Relaxed structures from a DFT study of an adlayer of HfCp on Hf/N-terminated HfN(100)

They can include metastable forms and reference structures, such as a clean host or a free molecule. Learned potentials proposed many of the starting structures, and made any amorphous part.

A slab (C15H15Hf43N40), relaxed in rev-vdW-DF2 with the first 40 atoms held:
113
Lattice="10.1277 0 0 0 10.1277 0 0 0 27.5" pbc="T T F"
N 0.01 0 6
Hf 5.074 0 6
N 3.048 1.013 6
Hf 8.112 1.013 6
Hf 1.023 2.026 6
N 6.087 2.026 6
Hf 4.061 3.038 6
N 9.125 3.038 6
N 2.035 4.051 6
Hf 7.099 4.051 6
Hf 0.01 5.064 6
N 5.074 5.064 6
Hf 3.048 6.077 6
N 8.112 6.077 6
N 1.023 7.089 6
Hf 6.087 7.089 6
N 4.061 8.102 6
Hf 9.125 8.102 6
Hf 2.035 9.115 6
N 7.099 9.115 6
Hf 0.01 0 8.265
N 5.074 0 8.265
Hf 3.048 1.013 8.265
N 8.112 1.013 8.265
N 1.023 2.026 8.265
Hf 6.087 2.026 8.265
N 4.061 3.038 8.265
Hf 9.125 3.038 8.265
Hf 2.035 4.051 8.265
N 7.099 4.051 8.265
N 0.01 5.064 8.265
Hf 5.074 5.064 8.265
N 3.048 6.077 8.265
Hf 8.112 6.077 8.265
Hf 1.023 7.089 8.265
N 6.087 7.089 8.265
Hf 4.061 8.102 8.265
N 9.125 8.102 8.265
N 2.035 9.115 8.265
Hf 7.099 9.115 8.265
Hf 1.024 2.016 10.521
N 6.085 2.026 10.524
Hf 7.099 4.047 10.492
Hf 0.026 5.043 10.501
Hf 3.063 6.075 10.52
Hf 6.072 7.106 10.515
Hf 9.115 8.12 10.51
Hf 2.046 9.13 10.528
N 3.049 1.011 10.573
Hf 8.111 1.013 10.591
Hf 4.055 3.031 10.595
N 9.127 3.035 10.574
N 2.041 4.049 10.603
N 5.076 5.059 10.576
N 8.118 6.08 10.553
N 1.022 7.085 10.561
N 4.054 8.102 10.567
N 7.101 9.118 10.555
N 0.01 10.127 10.576
Hf 5.073 10.123 10.592
N 7.137 4.113 12.718
Hf 8.129 6.063 12.69
Hf 1.005 7.08 12.691
Hf 2.976 1.016 12.833
N 8.104 1.036 12.783
N 0.996 2.017 12.778
Hf 6.129 2.11 12.767
N 4.073 3.043 12.802
Hf 9.145 3.09 12.785
Hf 2.035 4.064 12.809
Hf 5.101 5.095 12.776
N 3.033 6.093 12.791
N 6.102 7.064 12.816
Hf 4.032 8.078 12.79
N 9.138 8.068 12.811
Hf 7.134 9.042 12.804
N 2.007 9.101 12.811
N 5.077 10.119 12.776
Hf 10.117 10.106 12.796
N 0.019 5.068 12.863
Hf 5.121 0.005 14.938
Hf 7.956 1.061 14.95
H 3.434 7.258 14.92
Hf 4.213 2.954 14.999
H 0.663 9.467 15.018
H 0.886 1.979 15.533
H 6.068 7.099 15.532
C 4.007 7.994 15.508
C 10.078 10.073 15.598
C 0.143 1.313 15.97
C 5.358 7.808 15.952
H 2.366 9.301 16.345
H 8.704 8.497 16.427
C 3.401 8.971 16.372
C 9.046 9.529 16.435
H 3.611 5.729 16.531
H 1.63 3.904 16.653
C 2.683 3.716 16.848
C 3.723 4.681 16.79
C 9.349 1.614 17.002
C 5.587 8.688 17.032
C 4.935 4.046 17.159
H 5.914 4.519 17.211
C 8.613 0.432 17.308
C 3.25 2.48 17.269
C 4.377 9.387 17.301
H 2.698 1.561 17.443
H 9.231 2.581 17.485
C 4.645 2.688 17.471
H 6.513 8.775 17.592
H 5.365 1.957 17.826
H 7.854 0.344 18.081
H 4.229 10.111 18.098

A slab (C15H15Hf43N40), relaxed in rev-vdW-DF2 with the first 40 atoms held:
113
Lattice="10.1277 0 0 0 10.1277 0 0 0 27.5" pbc="T T F"
N 0.01 0 6
Hf 5.074 0 6
N 3.048 1.013 6
Hf 8.112 1.013 6
Hf 1.023 2.026 6
N 6.087 2.026 6
Hf 4.061 3.038 6
N 9.125 3.038 6
N 2.035 4.051 6
Hf 7.099 4.051 6
Hf 0.01 5.064 6
N 5.074 5.064 6
Hf 3.048 6.077 6
N 8.112 6.077 6
N 1.023 7.089 6
Hf 6.087 7.089 6
N 4.061 8.102 6
Hf 9.125 8.102 6
Hf 2.035 9.115 6
N 7.099 9.115 6
Hf 0.01 0 8.265
N 5.074 0 8.265
Hf 3.048 1.013 8.265
N 8.112 1.013 8.265
N 1.023 2.026 8.265
Hf 6.087 2.026 8.265
N 4.061 3.038 8.265
Hf 9.125 3.038 8.265
Hf 2.035 4.051 8.265
N 7.099 4.051 8.265
N 0.01 5.064 8.265
Hf 5.074 5.064 8.265
N 3.048 6.077 8.265
Hf 8.112 6.077 8.265
Hf 1.023 7.089 8.265
N 6.087 7.089 8.265
Hf 4.061 8.102 8.265
N 9.125 8.102 8.265
N 2.035 9.115 8.265
Hf 7.099 9.115 8.265
Hf 1.023 2.016 10.521
N 6.085 2.026 10.524
Hf 7.099 4.046 10.492
Hf 0.025 5.043 10.501
Hf 3.063 6.075 10.52
Hf 6.072 7.106 10.515
Hf 9.115 8.12 10.51
Hf 2.046 9.13 10.528
N 3.049 1.011 10.573
Hf 8.11 1.012 10.591
Hf 4.054 3.03 10.595
N 9.127 3.035 10.574
N 2.041 4.048 10.603
N 5.076 5.059 10.576
N 8.117 6.08 10.553
N 1.022 7.085 10.562
N 4.053 8.102 10.566
N 7.101 9.118 10.555
N 0.01 10.126 10.577
Hf 5.073 10.123 10.592
N 7.137 4.113 12.719
Hf 8.129 6.063 12.69
Hf 1.005 7.08 12.691
Hf 2.975 1.015 12.833
N 8.103 1.036 12.783
N 0.996 2.016 12.777
Hf 6.127 2.11 12.767
N 4.072 3.042 12.802
Hf 9.145 3.089 12.785
Hf 2.035 4.063 12.809
Hf 5.101 5.094 12.776
N 3.033 6.092 12.79
N 6.102 7.064 12.817
Hf 4.033 8.077 12.789
N 9.138 8.067 12.811
Hf 7.135 9.042 12.804
N 2.007 9.101 12.812
N 5.076 10.118 12.776
Hf 10.116 10.106 12.796
N 0.018 5.067 12.863
Hf 5.118 0.006 14.938
H 3.505 7.212 14.905
Hf 7.953 1.062 14.951
Hf 4.211 2.954 14.999
H 0.637 9.438 15.022
H 0.895 1.954 15.517
C 4.045 7.971 15.496
H 6.129 7.133 15.565
C 10.066 10.059 15.604
C 0.146 1.299 15.961
C 5.392 7.824 15.967
C 3.394 8.933 16.345
H 2.352 9.235 16.294
C 9.03 9.533 16.448
H 3.619 5.726 16.543
H 8.677 8.505 16.453
H 1.619 3.918 16.629
C 2.668 3.72 16.836
C 3.718 4.676 16.795
C 9.358 1.62 16.993
C 5.574 8.713 17.05
C 4.919 4.027 17.174
H 5.902 4.489 17.24
C 8.611 0.449 17.313
C 3.219 2.476 17.256
C 4.34 9.379 17.291
H 2.656 1.561 17.417
H 9.252 2.594 17.467
C 4.613 2.669 17.474
H 6.484 8.828 17.63
H 5.322 1.93 17.834
H 7.854 0.378 18.09
H 4.154 10.102 18.081

A slab (C20H20Hf44N40), relaxed in rev-vdW-DF2 with the first 40 atoms held:
124
Lattice="10.1277 0 0 0 10.1277 0 0 0 27.5" pbc="T T F"
N 0.01 0 6
Hf 5.074 0 6
N 3.048 1.013 6
Hf 8.112 1.013 6
Hf 1.023 2.026 6
N 6.087 2.026 6
Hf 4.061 3.038 6
N 9.125 3.038 6
N 2.035 4.051 6
Hf 7.099 4.051 6
Hf 0.01 5.064 6
N 5.074 5.064 6
Hf 3.048 6.077 6
N 8.112 6.077 6
N 1.023 7.089 6
Hf 6.087 7.089 6
N 4.061 8.102 6
Hf 9.125 8.102 6
Hf 2.035 9.115 6
N 7.099 9.115 6
Hf 0.01 0 8.265
N 5.074 0 8.265
Hf 3.048 1.013 8.265
N 8.112 1.013 8.265
N 1.023 2.026 8.265
Hf 6.087 2.026 8.265
N 4.061 3.038 8.265
Hf 9.125 3.038 8.265
Hf 2.035 4.051 8.265
N 7.099 4.051 8.265
N 0.01 5.064 8.265
Hf 5.074 5.064 8.265
N 3.048 6.077 8.265
Hf 8.112 6.077 8.265
Hf 1.023 7.089 8.265
N 6.087 7.089 8.265
Hf 4.061 8.102 8.265
N 9.125 8.102 8.265
N 2.035 9.115 8.265
Hf 7.099 9.115 8.265
Hf 8.113 1.013 10.515
Hf 1.001 2.031 10.514
Hf 4.065 3.061 10.514
Hf 3.049 6.077 10.517
N 8.113 6.077 10.497
Hf 2.032 9.092 10.514
Hf 5.096 10.122 10.514
N 0.021 0.004 10.585
N 3.049 1.013 10.565
N 6.077 2.022 10.585
N 9.122 3.039 10.562
N 2.039 4.042 10.586
Hf 7.095 4.043 10.565
Hf 0.018 5.06 10.566
N 5.075 5.067 10.563
N 1.022 7.086 10.562
Hf 6.079 7.093 10.566
N 4.058 8.111 10.586
Hf 9.13 8.11 10.565
N 7.103 9.114 10.562
Hf 3.049 1.013 12.684
Hf 8.113 6.076 12.72
N 5.067 0.032 12.804
N 8.113 1.012 12.787
N 1.03 1.993 12.804
Hf 6.07 2.029 12.786
N 4.027 3.03 12.798
Hf 9.127 2.984 12.796
Hf 2.031 4.034 12.789
N 7.082 4.051 12.759
N 0.01 5.046 12.764
Hf 5.021 5.059 12.796
N 3.049 6.077 12.795
Hf 1.077 7.094 12.796
N 6.088 7.106 12.765
Hf 4.067 8.119 12.789
N 9.143 8.102 12.759
N 2.07 9.122 12.798
Hf 7.099 9.169 12.796
Hf 0.028 10.124 12.787
Hf 7.057 4.177 14.96
Hf 9.984 5.032 14.964
Hf 6.243 7.12 14.964
Hf 9.17 7.975 14.96
H 6.489 0.968 15.121
H 9.742 1.056 15.122
H 3.051 4.341 15.107
H 3.051 7.814 15.113
H 4.254 2.506 15.489
H 1.848 9.643 15.49
H 1.429 2.197 15.6
H 4.677 9.954 15.61
C 9.822 0.124 15.698
C 6.408 1.899 15.698
C 2.117 4.333 15.686
C 3.985 7.82 15.692
C 5.224 2.652 15.959
C 1.326 3.193 16.023
C 4.779 8.957 16.031
C 0.877 9.497 15.959
C 1.686 5.409 16.532
H 4.009 5.744 16.54
H 2.09 6.406 16.539
C 4.415 6.741 16.535
C 7.422 2.384 16.588
C 8.807 9.768 16.588
H 7.802 0.021 16.662
H 8.427 2.004 16.662
C 0.417 3.572 17.04
C 5.517 3.595 16.974
C 0.583 8.555 16.974
C 5.689 8.574 17.045
C 6.866 3.415 17.376
H 4.805 4.276 17.427
C 0.653 4.934 17.367
C 5.451 7.212 17.369
H 1.295 7.874 17.428
C 9.362 8.736 17.376
H 9.844 2.914 17.541
H 6.393 9.229 17.547
H 0.124 5.512 18.121
H 5.98 6.63 18.121
H 7.384 3.976 18.151
H 8.843 8.176 18.151

A slab (C20H20Hf44N40), relaxed in rev-vdW-DF2 with the first 40 atoms held:
124
Lattice="10.1277 0 0 0 10.1277 0 0 0 27.5" pbc="T T F"
N 0.01 0 6
Hf 5.074 0 6
N 3.048 1.013 6
Hf 8.112 1.013 6
Hf 1.023 2.026 6
N 6.087 2.026 6
Hf 4.061 3.038 6
N 9.125 3.038 6
N 2.035 4.051 6
Hf 7.099 4.051 6
Hf 0.01 5.064 6
N 5.074 5.064 6
Hf 3.048 6.077 6
N 8.112 6.077 6
N 1.023 7.089 6
Hf 6.087 7.089 6
N 4.061 8.102 6
Hf 9.125 8.102 6
Hf 2.035 9.115 6
N 7.099 9.115 6
Hf 0.01 0 8.265
N 5.074 0 8.265
Hf 3.048 1.013 8.265
N 8.112 1.013 8.265
N 1.023 2.026 8.265
Hf 6.087 2.026 8.265
N 4.061 3.038 8.265
Hf 9.125 3.038 8.265
Hf 2.035 4.051 8.265
N 7.099 4.051 8.265
N 0.01 5.064 8.265
Hf 5.074 5.064 8.265
N 3.048 6.077 8.265
Hf 8.112 6.077 8.265
Hf 1.023 7.089 8.265
N 6.087 7.089 8.265
Hf 4.061 8.102 8.265
N 9.125 8.102 8.265
N 2.035 9.115 8.265
Hf 7.099 9.115 8.265
N 3.048 1.013 10.544
Hf 8.112 1.013 10.517
Hf 0.995 2.031 10.506
Hf 4.066 3.066 10.506
Hf 3.048 6.077 10.517
N 8.112 6.077 10.508
Hf 2.03 9.088 10.506
Hf 5.101 10.123 10.506
N 0.018 0.002 10.587
N 6.079 2.025 10.587
N 9.12 3.04 10.569
N 2.036 4.044 10.588
Hf 7.098 4.048 10.572
Hf 0.012 5.063 10.572
N 5.075 5.069 10.568
N 1.021 7.085 10.569
Hf 6.084 7.091 10.572
N 4.06 8.11 10.588
Hf 9.126 8.106 10.572
N 7.105 9.114 10.569
Hf 3.049 1.013 12.651
Hf 8.112 6.077 12.743
N 5.074 0.039 12.787
N 8.112 1.014 12.778
N 1.023 1.988 12.787
Hf 6.054 2.037 12.78
N 4.021 3.039 12.786
Hf 9.129 2.986 12.81
Hf 2.024 4.021 12.779
N 7.088 4.045 12.771
N 0.016 5.053 12.773
Hf 5.021 5.06 12.808
N 3.048 6.077 12.778
Hf 1.075 7.095 12.809
N 6.081 7.101 12.773
Hf 4.073 8.134 12.78
N 9.136 8.11 12.77
N 2.076 9.115 12.786
Hf 7.096 9.168 12.809
Hf 0.043 10.118 12.781
Hf 7.087 4.141 14.982
Hf 10.03 5.063 14.986
Hf 6.194 7.092 14.984
Hf 9.136 8.015 14.981
H 1.452 0.138 15.072
H 4.633 1.904 15.075
H 2.094 2.586 15.116
H 3.981 9.554 15.104
H 7.128 0.924 15.395
H 9.082 1.108 15.399
H 3.114 5.078 15.365
H 2.984 7.057 15.372
C 5.422 2.334 15.696
C 1.687 3.394 15.727
C 4.399 8.752 15.716
C 0.665 9.831 15.693
C 9.485 0.223 15.891
C 6.729 1.809 15.891
C 2.229 4.7 15.878
C 3.865 7.445 15.882
C 0.614 3.251 16.647
C 5.24 3.416 16.6
C 0.853 8.748 16.595
C 5.475 8.911 16.633
H 4.315 3.962 16.729
H 1.781 8.206 16.721
H 0.057 2.337 16.805
H 6.027 9.829 16.782
C 7.351 2.571 16.924
C 1.487 5.36 16.904
C 4.615 6.799 16.91
C 8.867 9.584 16.924
H 4.423 5.814 17.318
H 1.686 6.347 17.302
H 8.328 2.39 17.353
C 6.421 3.548 17.368
C 0.505 4.455 17.384
C 5.593 7.714 17.38
C 9.802 8.61 17.366
H 7.888 9.76 17.354
H 6.587 4.27 18.165
H 9.921 4.651 18.184
H 6.308 7.529 18.179
H 9.64 7.886 18.162

A slab (C20H20Hf44N40), relaxed in rev-vdW-DF2 with the first 40 atoms held:
124
Lattice="10.1277 0 0 0 10.1277 0 0 0 27.5" pbc="T T F"
N 0.01 0 6
Hf 5.074 0 6
N 3.048 1.013 6
Hf 8.112 1.013 6
Hf 1.023 2.026 6
N 6.087 2.026 6
Hf 4.061 3.038 6
N 9.125 3.038 6
N 2.035 4.051 6
Hf 7.099 4.051 6
Hf 0.01 5.064 6
N 5.074 5.064 6
Hf 3.048 6.077 6
N 8.112 6.077 6
N 1.023 7.089 6
Hf 6.087 7.089 6
N 4.061 8.102 6
Hf 9.125 8.102 6
Hf 2.035 9.115 6
N 7.099 9.115 6
Hf 0.01 0 8.265
N 5.074 0 8.265
Hf 3.048 1.013 8.265
N 8.112 1.013 8.265
N 1.023 2.026 8.265
Hf 6.087 2.026 8.265
N 4.061 3.038 8.265
Hf 9.125 3.038 8.265
Hf 2.035 4.051 8.265
N 7.099 4.051 8.265
N 0.01 5.064 8.265
Hf 5.074 5.064 8.265
N 3.048 6.077 8.265
Hf 8.112 6.077 8.265
Hf 1.023 7.089 8.265
N 6.087 7.089 8.265
Hf 4.061 8.102 8.265
N 9.125 8.102 8.265
N 2.035 9.115 8.265
Hf 7.099 9.115 8.265
N 3.047 1.013 10.544
Hf 8.11 1.013 10.517
Hf 0.994 2.031 10.506
Hf 4.065 3.066 10.506
Hf 3.047 6.077 10.517
N 8.111 6.077 10.509
Hf 2.029 9.087 10.506
Hf 5.1 10.123 10.506
N 0.017 0.001 10.588
N 6.077 2.024 10.587
N 9.118 3.04 10.569
N 2.035 4.043 10.588
Hf 7.097 4.048 10.572
Hf 0.011 5.063 10.572
N 5.074 5.069 10.568
N 1.02 7.084 10.569
Hf 6.082 7.091 10.572
N 4.058 8.111 10.587
Hf 9.125 8.105 10.572
N 7.103 9.114 10.569
Hf 3.046 1.013 12.651
Hf 8.11 6.077 12.743
N 5.072 0.039 12.787
N 8.109 1.013 12.779
N 1.02 1.987 12.787
Hf 6.051 2.037 12.78
N 4.019 3.039 12.786
Hf 9.126 2.985 12.809
Hf 2.022 4.02 12.78
N 7.086 4.044 12.771
N 0.014 5.053 12.772
Hf 5.018 5.06 12.808
N 3.046 6.077 12.779
Hf 1.073 7.093 12.81
N 6.077 7.1 12.771
Hf 4.07 8.135 12.78
N 9.133 8.109 12.772
N 2.072 9.115 12.787
Hf 7.093 9.168 12.809
Hf 0.039 10.116 12.78
Hf 7.087 4.147 14.982
Hf 10.032 5.056 14.985
Hf 6.18 7.093 14.982
Hf 9.127 8.004 14.984
H 1.464 0.09 15.102
H 4.637 1.909 15.077
H 2.093 2.572 15.105
H 3.931 9.534 15.08
H 7.133 0.936 15.39
H 9.098 1.093 15.38
H 3.115 5.061 15.374
H 2.963 7.031 15.382
C 5.427 2.342 15.695
C 1.685 3.377 15.72
C 4.364 8.742 15.697
C 0.663 9.801 15.717
C 9.484 0.208 15.885
C 6.734 1.817 15.89
C 2.229 4.68 15.883
C 3.843 7.432 15.883
C 0.609 3.228 16.634
C 5.244 3.422 16.601
C 0.822 8.723 16.629
C 5.441 8.924 16.606
H 4.319 3.968 16.731
H 5.984 9.851 16.74
H 0.051 2.313 16.784
H 1.742 8.172 16.774
C 7.355 2.578 16.924
C 1.484 5.333 16.911
C 4.604 6.807 16.916
C 8.839 9.583 16.911
H 4.426 5.826 17.336
H 1.682 6.316 17.319
H 7.854 9.773 17.32
H 8.333 2.397 17.353
C 6.424 3.554 17.37
C 0.498 4.425 17.381
C 5.575 7.74 17.369
C 9.755 8.603 17.378
H 6.59 4.276 18.167
H 9.912 4.617 18.179
H 6.295 7.572 18.167
H 9.569 7.886 18.175

A slab (C20H20Hf44N40), relaxed in rev-vdW-DF2 with the first 40 atoms held:
124
Lattice="10.1277 0 0 0 10.1277 0 0 0 27.5" pbc="T T F"
N 0.01 0 6
Hf 5.074 0 6
N 3.048 1.013 6
Hf 8.112 1.013 6
Hf 1.023 2.026 6
N 6.087 2.026 6
Hf 4.061 3.038 6
N 9.125 3.038 6
N 2.035 4.051 6
Hf 7.099 4.051 6
Hf 0.01 5.064 6
N 5.074 5.064 6
Hf 3.048 6.077 6
N 8.112 6.077 6
N 1.023 7.089 6
Hf 6.087 7.089 6
N 4.061 8.102 6
Hf 9.125 8.102 6
Hf 2.035 9.115 6
N 7.099 9.115 6
Hf 0.01 0 8.265
N 5.074 0 8.265
Hf 3.048 1.013 8.265
N 8.112 1.013 8.265
N 1.023 2.026 8.265
Hf 6.087 2.026 8.265
N 4.061 3.038 8.265
Hf 9.125 3.038 8.265
Hf 2.035 4.051 8.265
N 7.099 4.051 8.265
N 0.01 5.064 8.265
Hf 5.074 5.064 8.265
N 3.048 6.077 8.265
Hf 8.112 6.077 8.265
Hf 1.023 7.089 8.265
N 6.087 7.089 8.265
Hf 4.061 8.102 8.265
N 9.125 8.102 8.265
N 2.035 9.115 8.265
Hf 7.099 9.115 8.265
Hf 5.077 0.001 10.505
Hf 8.107 1.011 10.505
Hf 1.018 2.027 10.504
N 2.034 4.045 10.54
Hf 7.098 4.064 10.517
N 1.023 7.094 10.539
Hf 6.086 7.076 10.516
Hf 2.039 9.113 10.504
N 3.053 1.017 10.566
N 6.085 2.029 10.602
Hf 4.057 3.045 10.581
N 9.123 3.038 10.579
Hf 0.009 5.071 10.567
N 5.068 5.061 10.582
Hf 3.048 6.069 10.567
N 8.116 6.079 10.581
N 4.062 8.101 10.58
Hf 9.128 8.095 10.58
N 7.1 9.111 10.602
N 0.005 10.123 10.566
N 1 1.971 12.728
N 2.057 9.168 12.727
Hf 0.029 0.01 12.764
Hf 3.027 1.001 12.764
N 8.099 1.032 12.802
Hf 6.095 2.035 12.78
N 4.061 3.012 12.834
Hf 9.099 3.01 12.766
Hf 2.008 3.993 12.798
N 7.108 4.058 12.774
N 0.014 5.03 12.757
Hf 5.104 5.068 12.828
N 3.041 6.109 12.757
Hf 8.078 6.072 12.827
Hf 1.048 7.146 12.797
N 6.075 7.082 12.774
Hf 4.086 8.129 12.766
N 9.123 8.127 12.832
Hf 7.09 9.106 12.78
N 5.085 10.107 12.803
H 2.869 0.021 14.969
H 0.176 0.986 14.973
Hf 3.849 3.277 15.036
Hf 0.058 4.992 14.969
Hf 2.991 6.145 14.97
Hf 9.335 7.859 15.035
H 5.531 0.426 15.17
H 7.642 0.574 15.161
C 9.821 0.132 15.479
C 3.352 0.874 15.476
C 4.774 1.009 15.686
H 7.182 4.34 15.723
C 8.398 10.118 15.678
H 5.967 6.819 15.774
C 8.114 4.463 16.278
C 5.03 6.677 16.317
H 8.917 2.378 16.38
H 4.201 8.75 16.444
C 2.705 1.647 16.508
C 0.337 9.489 16.515
C 9.037 3.437 16.594
C 4.092 7.687 16.641
H 1.633 1.732 16.652
H 1.408 9.409 16.666
C 4.98 1.881 16.791
C 4.524 5.43 16.806
C 8.628 5.695 16.796
C 8.188 9.247 16.783
H 5.122 4.518 16.899
H 8.042 6.613 16.894
H 5.948 2.168 17.199
H 7.218 8.958 17.185
C 3.702 2.225 17.321
C 0 4.024 17.305
C 2.998 7.075 17.325
C 9.464 8.907 17.322
C 9.867 5.407 17.457
C 3.272 5.691 17.453
H 0.861 3.494 17.701
H 2.124 7.587 17.717
H 2.661 4.97 17.988
H 0.349 6.113 18.013
H 3.528 2.871 18.18
H 9.635 8.259 18.18

A slab (C25H25Hf45N40), relaxed in rev-vdW-DF2 with the first 40 atoms held:
135
Lattice="10.1277 0 0 0 10.1277 0 0 0 27.5" pbc="T T F"
N 0.01 0 6
Hf 5.074 0 6
N 3.048 1.013 6
Hf 8.112 1.013 6
Hf 1.023 2.026 6
N 6.087 2.026 6
Hf 4.061 3.038 6
N 9.125 3.038 6
N 2.035 4.051 6
Hf 7.099 4.051 6
Hf 0.01 5.064 6
N 5.074 5.064 6
Hf 3.048 6.077 6
N 8.112 6.077 6
N 1.023 7.089 6
Hf 6.087 7.089 6
N 4.061 8.102 6
Hf 9.125 8.102 6
Hf 2.035 9.115 6
N 7.099 9.115 6
Hf 0.01 0 8.265
N 5.074 0 8.265
Hf 3.048 1.013 8.265
N 8.112 1.013 8.265
N 1.023 2.026 8.265
Hf 6.087 2.026 8.265
N 4.061 3.038 8.265
Hf 9.125 3.038 8.265
Hf 2.035 4.051 8.265
N 7.099 4.051 8.265
N 0.01 5.064 8.265
Hf 5.074 5.064 8.265
N 3.048 6.077 8.265
Hf 8.112 6.077 8.265
Hf 1.023 7.089 8.265
N 6.087 7.089 8.265
Hf 4.061 8.102 8.265
N 9.125 8.102 8.265
N 2.035 9.115 8.265
Hf 7.099 9.115 8.265
Hf 5.074 0.011 10.518
Hf 8.103 1.012 10.511
Hf 1.027 2.027 10.516
Hf 4.05 3.044 10.52
Hf 3.045 6.066 10.52
N 8.114 6.073 10.504
Hf 2.046 9.109 10.517
N 0.019 0.004 10.587
N 3.045 1.012 10.6
N 6.072 2.023 10.58
N 9.124 3.037 10.551
N 2.041 4.04 10.571
Hf 7.088 4.044 10.571
Hf 0.024 5.059 10.555
N 5.072 5.063 10.573
N 1.029 7.091 10.558
Hf 6.086 7.092 10.567
N 4.061 8.109 10.598
Hf 9.134 8.103 10.556
N 7.097 9.114 10.572
Hf 8.127 6.087 12.729
N 9.145 8.106 12.744
Hf 0.031 0.001 12.761
N 5.071 0.027 12.783
Hf 3.011 1.003 12.847
N 8.104 1.012 12.777
N 1.002 2.019 12.784
Hf 6.047 2.03 12.793
N 4.033 3.041 12.792
Hf 9.125 2.973 12.761
Hf 2.027 4.026 12.836
N 7.104 4.045 12.786
N 0.016 5.04 12.753
Hf 5.024 5.056 12.812
N 3.058 6.073 12.793
Hf 1.085 7.094 12.795
N 6.091 7.093 12.762
Hf 4.08 8.124 12.793
N 2.068 9.098 12.781
Hf 7.105 9.17 12.81
H 4.942 1.658 14.889
H 2.578 2.77 15.004
Hf 7.183 4.162 14.975
Hf 0.018 5.073 14.977
Hf 6.213 7.069 14.964
Hf 9.159 7.964 14.968
H 1.697 9.2 15.089
H 4.125 9.576 15.16
H 9.571 0.634 15.371
H 7.531 0.927 15.402
H 9.876 2.574 15.411
C 1.786 3.545 15.365
H 3.048 7.103 15.44
C 5.705 2.219 15.463
C 4.545 8.741 15.743
C 6.998 1.762 15.856
C 3.95 7.462 15.94
C 0.931 9.09 15.881
H 3.016 5.307 15.997
C 0.574 2.941 16.083
C 9.928 10.021 16.105
C 2.146 4.698 16.198
H 4.373 3.786 16.341
Hf 1.847 1.107 16.378
C 5.329 3.277 16.353
C 5.65 8.849 16.637
H 6.27 9.729 16.746
C 0.74 7.973 16.769
C 7.417 2.538 16.963
C 4.698 6.781 16.951
H 1.496 7.229 16.963
C 9.038 9.355 17.04
C 0.171 3.932 17.116
C 1.216 4.864 17.239
C 6.378 3.46 17.283
H 4.493 5.796 17.357
C 5.73 7.653 17.391
H 8.129 9.784 17.447
H 8.344 2.386 17.504
C 9.659 8.166 17.476
H 4.704 1.077 17.629
H 9.527 3.797 17.864
C 3.683 1.054 17.994
H 1.258 5.623 18.02
H 6.396 4.186 18.095
H 3.225 8.991 18.098
H 3.185 3.231 18.238
H 6.46 7.431 18.166
H 9.258 7.486 18.227
C 2.89 2.19 18.331
C 2.908 10.018 18.26
C 1.645 0.309 18.752
C 1.633 1.725 18.795
H 0.814 9.787 19.012
H 0.8 2.347 19.108
